Relaxed structures: Fm-3m Na2S(111) on F-43m CdTe(111)B

4 cells of Na2S(111) on 4 of CdTe(111)B, with [1-10] along [10-1]; the film is strained by +0.8% and +0.8% in the plane and −0.4% along its normal. The learned potential PET-MAD placed the film on the substrate, for up to three pairs of terminations. DFT then relaxed up to 6 Å on each side of the interface, with the rest of the substrate held and the rest of the film rigid, and the same atoms of each slab alone.

The interface (24 Cd, 40 Na, 20 S and 24 Te atoms), relaxed in r2SCAN+rVV10:
108
Lattice="9.2304 0 0 4.6152 7.9938 0 0 0 51.84" pbc="T T F"
Te 6.928 1.641 6.737
Cd 11.536 4.221 6.715
Te 4.873 5.19 6.732
Te 8.969 5.186 6.728
Cd 9.428 7.893 6.714
Cd 13.668 7.9 6.714
Te 2.317 1.34 6.763
Cd 2.31 1.333 9.607
Cd 6.924 1.347 9.561
Cd 4.63 5.322 9.557
Cd 9.219 5.322 9.555
Te 4.615 2.665 10.529
Te 9.23 2.665 10.529
Te 6.923 6.662 10.529
Te 11.538 6.662 10.529
Cd 4.615 2.665 13.355
Cd 9.23 2.665 13.355
Cd 6.923 6.662 13.355
Cd 11.538 6.662 13.355
Te 0 0 14.298
Te 4.615 0 14.298
Te 2.308 3.997 14.298
Te 6.923 3.997 14.298
Cd 0 0 17.124
Cd 4.615 0 17.124
Cd 2.308 3.997 17.124
Cd 6.923 3.997 17.124
Te 2.308 1.332 18.066
Te 6.923 1.332 18.066
Te 4.615 5.329 18.066
Te 9.23 5.329 18.066
Cd 2.308 1.332 20.892
Cd 6.923 1.332 20.892
Cd 4.615 5.329 20.892
Cd 9.23 5.329 20.892
Te 4.605 2.659 21.814
Te 9.235 2.659 21.817
Te 6.92 6.668 21.818
Te 11.536 6.66 21.82
Cd 4.506 2.603 24.632
Cd 9.336 2.601 24.635
Cd 11.544 6.66 24.627
Cd 6.923 6.785 24.636
Te 6.918 3.994 25.339
Te 11.534 4.008 25.738
Te 9.242 7.984 25.733
Te 13.832 7.985 25.742
Na 2.325 1.325 27.767
Na 6.918 0.932 27.97
Na 4.273 5.519 27.969
Na 9.551 5.519 27.968
Cd 6.912 3.981 28.09
S 4.829 2.783 29.252
S 8.993 2.785 29.254
S 6.914 6.395 29.25
S 11.528 6.651 29.447
Na 11.527 4.002 30.151
Na 9.238 7.976 30.157
Na 13.823 7.979 30.152
Na 6.913 4.003 30.728
Na 4.585 2.639 32.157
Na 9.238 2.639 32.156
Na 11.528 6.646 32.158
Na 6.912 6.677 32.158
S 2.296 3.962 33.064
S 4.622 7.991 33.065
S 9.203 7.991 33.066
S 6.911 3.984 33.266
Na 2.297 1.319 34.054
Na 6.912 1.319 34.054
Na 4.604 5.316 34.054
Na 9.22 5.316 34.054
Na 6.912 3.984 35.92
Na 11.527 3.984 35.92
Na 9.22 7.981 35.92
Na 13.835 7.981 35.92
S 2.297 1.319 36.849
S 6.912 1.319 36.849
S 4.604 5.316 36.849
S 9.22 5.316 36.849
Na 4.604 2.651 37.779
Na 9.22 2.651 37.779
Na 6.912 6.648 37.779
Na 11.527 6.648 37.779
Na 2.297 1.319 39.644
Na 6.912 1.319 39.644
Na 4.605 5.316 39.644
Na 9.22 5.316 39.644
S 4.604 2.651 40.574
S 9.22 2.651 40.574
S 6.912 6.648 40.574
S 11.527 6.648 40.574
Na 6.906 3.987 41.497
Na 11.521 3.987 41.497
Na 9.214 7.984 41.497
Na 13.829 7.984 41.497
Na 4.616 2.645 43.349
Na 9.231 2.645 43.349
Na 6.923 6.642 43.349
Na 11.538 6.642 43.349
S 2.304 3.982 44.319
S 6.92 3.982 44.319
S 4.612 7.979 44.319
S 9.227 7.979 44.319
Na 2.302 1.319 45.157
Na 6.917 1.319 45.157
Na 4.609 5.316 45.157
Na 9.225 5.316 45.157

The strained slab of Fm-3m Na2S(111) alone (40 Na and 20 S atoms), relaxed in r2SCAN+rVV10:
60
Lattice="9.2304 0 0 4.6152 7.9938 0 0 0 30.24" pbc="T T F"
Na 2.299 1.323 6.827
Na 6.914 1.318 6.831
Na 4.607 5.314 6.829
Na 9.224 5.315 6.829
S 4.609 2.652 7.66
S 9.223 2.652 7.661
S 6.916 6.643 7.658
S 11.532 6.647 7.658
Na 6.914 3.984 8.625
Na 11.529 3.986 8.622
Na 9.225 7.977 8.62
Na 13.834 7.977 8.62
Na 4.603 2.646 10.468
Na 9.218 2.646 10.469
Na 6.91 6.64 10.466
Na 11.526 6.644 10.469
S 6.912 3.979 11.396
S 11.527 3.98 11.397
S 4.604 7.975 11.396
S 9.219 7.975 11.396
Na 2.295 1.315 12.31
Na 6.91 1.315 12.31
Na 4.603 5.312 12.31
Na 9.218 5.312 12.31
Na 6.91 3.98 14.176
Na 11.525 3.98 14.176
Na 9.218 7.976 14.176
Na 13.833 7.976 14.176
S 2.295 1.315 15.105
S 6.91 1.315 15.105
S 4.603 5.312 15.105
S 9.218 5.312 15.105
Na 4.603 2.647 16.034
Na 9.218 2.647 16.034
Na 6.91 6.644 16.034
Na 11.525 6.644 16.034
Na 2.295 1.315 17.9
Na 6.91 1.315 17.9
Na 4.603 5.312 17.9
Na 9.218 5.312 17.9
S 4.603 2.647 18.829
S 9.218 2.647 18.829
S 6.91 6.644 18.829
S 11.525 6.644 18.829
Na 6.904 3.983 19.753
Na 11.519 3.983 19.753
Na 9.212 7.98 19.753
Na 13.827 7.98 19.753
Na 4.614 2.641 21.605
Na 9.229 2.641 21.605
Na 6.921 6.638 21.605
Na 11.536 6.638 21.605
S 2.302 3.978 22.575
S 6.918 3.978 22.575
S 4.61 7.975 22.575
S 9.225 7.975 22.575
Na 2.3 1.315 23.413
Na 6.915 1.315 23.413
Na 4.607 5.312 23.413
Na 9.223 5.312 23.413

The interface (24 Cd, 40 Na, 20 S and 24 Te atoms), relaxed in r2SCAN+rVV10:
108
Lattice="9.2304 0 0 4.6152 7.9938 0 0 0 56" pbc="T T F"
Te 2.315 3.997 7.476
Cd 2.31 1.56 9.164
Cd 4.422 5.212 9.171
Cd 9.438 5.221 9.173
Te 6.926 6.665 9.828
Cd 6.931 1.343 10.28
Te 4.593 2.676 10.49
Te 9.264 2.684 10.488
Te 11.545 6.642 10.487
Cd 4.615 2.665 13.26
Cd 9.23 2.665 13.26
Cd 6.923 6.662 13.26
Cd 11.538 6.662 13.26
Te 0 0 14.202
Te 4.615 0 14.202
Te 2.308 3.997 14.202
Te 6.923 3.997 14.202
Cd 0 0 17.028
Cd 4.615 0 17.028
Cd 2.308 3.997 17.028
Cd 6.923 3.997 17.028
Te 2.308 1.332 17.97
Te 6.923 1.332 17.97
Te 4.615 5.329 17.97
Te 9.23 5.329 17.97
Cd 2.308 1.332 20.796
Cd 6.923 1.332 20.796
Cd 4.615 5.329 20.796
Cd 9.23 5.329 20.796
Te 4.615 2.665 21.738
Te 9.23 2.665 21.738
Te 6.923 6.662 21.738
Te 11.538 6.662 21.738
Cd 4.633 2.663 24.56
Cd 9.212 2.667 24.56
Cd 6.927 6.63 24.559
Cd 11.542 6.655 24.555
Te 2.306 3.969 25.508
Te 6.919 3.984 25.476
Te 4.632 7.992 25.51
Te 9.214 7.99 25.514
Cd 6.909 3.972 28.292
Cd 11.53 4.575 28.261
Cd 9.741 7.673 28.265
Cd 13.322 7.675 28.257
Te 6.917 1.389 29.494
Te 4.674 5.271 29.492
Te 9.149 5.265 29.486
Na 4.592 2.631 31.919
Na 9.211 2.63 31.919
Na 6.901 6.631 31.919
Na 11.517 6.629 31.88
S 2.287 3.946 32.766
S 6.901 3.964 32.752
S 4.609 7.97 32.768
S 9.194 7.97 32.766
Na 2.287 1.3 33.722
Na 6.902 1.291 33.695
Na 4.587 5.301 33.695
Na 9.217 5.301 33.694
Na 2.287 3.961 35.572
Na 6.902 3.965 35.569
Na 4.598 7.963 35.573
Na 9.207 7.963 35.572
S 2.287 1.3 36.515
S 6.902 1.3 36.501
S 4.595 5.297 36.501
S 9.21 5.297 36.5
Na 4.595 2.633 37.43
Na 9.21 2.633 37.43
Na 6.903 6.63 37.43
Na 11.518 6.63 37.43
Na 2.288 1.301 39.296
Na 6.903 1.301 39.296
Na 4.595 5.298 39.296
Na 9.21 5.298 39.296
S 4.595 2.633 40.225
S 9.21 2.633 40.225
S 6.903 6.63 40.225
S 11.518 6.63 40.225
Na 6.903 3.965 41.155
Na 11.518 3.965 41.155
Na 9.21 7.962 41.155
Na 13.825 7.962 41.155
Na 4.595 2.633 43.02
Na 9.21 2.633 43.02
Na 6.903 6.63 43.02
Na 11.518 6.63 43.02
S 6.903 3.965 43.95
S 11.518 3.965 43.95
S 9.21 7.962 43.95
S 13.825 7.962 43.95
Na 2.281 1.304 44.873
Na 6.896 1.304 44.873
Na 4.589 5.301 44.873
Na 9.204 5.301 44.873
Na 2.298 3.959 46.725
Na 6.914 3.959 46.725
Na 4.606 7.956 46.725
Na 9.221 7.956 46.725
S 2.295 1.299 47.695
S 6.91 1.299 47.695
S 4.602 5.296 47.695
S 9.218 5.296 47.695
Na 4.6 2.633 48.533
Na 9.215 2.633 48.533
Na 6.908 6.63 48.533
Na 11.523 6.63 48.533
